Relaxed structures from a DFT study of an adlayer of CH2CHCH2 on Ir(111)

They can include metastable forms and reference structures, such as a clean host or a free molecule. Learned potentials proposed many of the starting structures, and made any amorphous part.

A slab (C21H35Ir96), relaxed in rev-vdW-DF2 with the first 64 atoms held:
152
Lattice="10.9144 0 0 -5.4572 9.4522 0 0 0 30" pbc="T T F"
Ir 1.364 0.788 6
Ir 4.093 0.788 6
Ir 6.822 0.788 6
Ir 9.55 0.788 6
Ir 0 3.151 6
Ir 2.729 3.151 6
Ir 5.457 3.151 6
Ir 8.186 3.151 6
Ir -1.364 5.514 6
Ir 1.364 5.514 6
Ir 4.093 5.514 6
Ir 6.822 5.514 6
Ir -2.729 7.877 6
Ir 0 7.877 6
Ir 2.729 7.877 6
Ir 5.457 7.877 6
Ir 0 0 8.228
Ir 2.729 0 8.228
Ir 5.457 0 8.228
Ir 8.186 0 8.228
Ir -1.364 2.363 8.228
Ir 1.364 2.363 8.228
Ir 4.093 2.363 8.228
Ir 6.822 2.363 8.228
Ir -2.729 4.726 8.228
Ir 0 4.726 8.228
Ir 2.729 4.726 8.228
Ir 5.457 4.726 8.228
Ir -4.093 7.089 8.228
Ir -1.364 7.089 8.228
Ir 1.364 7.089 8.228
Ir 4.093 7.089 8.228
Ir 0 1.575 10.456
Ir 2.729 1.575 10.456
Ir 5.457 1.575 10.456
Ir 8.186 1.575 10.456
Ir -1.364 3.938 10.456
Ir 1.364 3.938 10.456
Ir 4.093 3.938 10.456
Ir 6.822 3.938 10.456
Ir -2.729 6.301 10.456
Ir 0 6.301 10.456
Ir 2.729 6.301 10.456
Ir 5.457 6.301 10.456
Ir -4.093 8.665 10.456
Ir -1.364 8.665 10.456
Ir 1.364 8.665 10.456
Ir 4.093 8.665 10.456
Ir 1.364 0.788 12.684
Ir 4.093 0.788 12.684
Ir 6.822 0.788 12.684
Ir 9.55 0.788 12.684
Ir 0 3.151 12.684
Ir 2.729 3.151 12.684
Ir 5.457 3.151 12.684
Ir 8.186 3.151 12.684
Ir -1.364 5.514 12.684
Ir 1.364 5.514 12.684
Ir 4.093 5.514 12.684
Ir 6.822 5.514 12.684
Ir -2.729 7.877 12.684
Ir 0 7.877 12.684
Ir 2.729 7.877 12.684
Ir 5.457 7.877 12.684
Ir 8.197 0.011 14.919
Ir 1.355 2.34 14.918
Ir 4.083 2.347 14.944
Ir 6.835 2.372 14.929
Ir 0 4.709 14.88
Ir 2.754 4.719 14.873
Ir 5.468 4.715 14.91
Ir 8.194 4.688 14.911
Ir -4.08 7.079 14.858
Ir -1.35 7.113 14.857
Ir 1.378 7.112 14.892
Ir 4.067 7.079 14.909
Ir -5.441 9.449 14.932
Ir 2.737 0.002 14.986
Ir 5.46 0.01 14.957
Ir -1.362 2.358 14.952
Ir 1.361 3.937 16.985
Ir -2.662 6.277 16.976
Ir -0.016 6.3 16.976
Ir 5.465 6.278 17.021
Ir 0.015 1.55 17.136
Ir 5.471 1.616 17.108
Ir 4.125 3.954 17.105
Ir 1.408 8.69 17.149
Ir 4.099 8.652 17.102
Ir 8.17 1.584 17.154
Ir 6.827 3.994 17.217
Ir 2.643 6.314 17.249
Ir -4.001 8.58 17.189
Ir 2.744 1.58 17.274
Ir -1.31 3.982 17.256
Ir -1.306 8.611 17.278
H 1.539 4.291 18.874
H 5.622 6.343 18.856
C 5.722 7.502 18.875
C 2.43 4.975 18.953
C 7.354 1.226 19.136
C 5.961 1.741 19.146
C 3.734 4.353 19.139
C 4.478 8.178 19.132
C 0.407 1.346 19.214
H 7.822 5.274 19.224
C -3.898 7.916 19.248
C 1.782 9.204 19.192
C 2.005 6.261 19.344
H 0.015 7.658 19.271
C 2.943 1.262 19.397
C 1.72 1.944 19.355
C -0.924 3.952 19.423
C 7.111 4.451 19.372
H -1.519 6.852 19.355
H -3.191 7.111 19.39
H 3.758 7.441 19.44
C -1.049 7.838 19.377
H 0.462 0.305 19.453
H 5.782 2.736 19.532
H 0.086 3.57 19.485
H 0.932 6.371 19.475
H 2.979 0.202 19.553
H 5.304 1.021 19.627
H -1.593 3.108 19.632
H 7.687 3.565 19.622
H 4.43 5.068 19.573
H 2.652 8.729 19.601
H 1.761 2.961 19.727
H 8.089 1.68 19.831
H -0.385 1.812 19.801
H 3.774 1.796 19.84
H 3.752 3.453 19.756
H 0.922 8.899 19.784
H 4.493 9.032 19.809
H -3.81 8.678 20.02
H 2.564 6.79 20.115
C -1.039 4.908 20.55
C 6.312 4.785 20.575
H 5.894 5.795 20.669
C -1.233 8.458 20.713
H -1.997 5.383 20.759
H -0.593 9.317 20.945
H 0.906 4.598 21.377
C -0.068 5.088 21.461
H -2.676 7.169 21.648
H 6.638 2.999 21.696
C 6.21 4.004 21.666
C -2.005 8.028 21.728
H -0.225 5.726 22.332
H 5.705 4.355 22.567
H -1.975 8.53 22.697
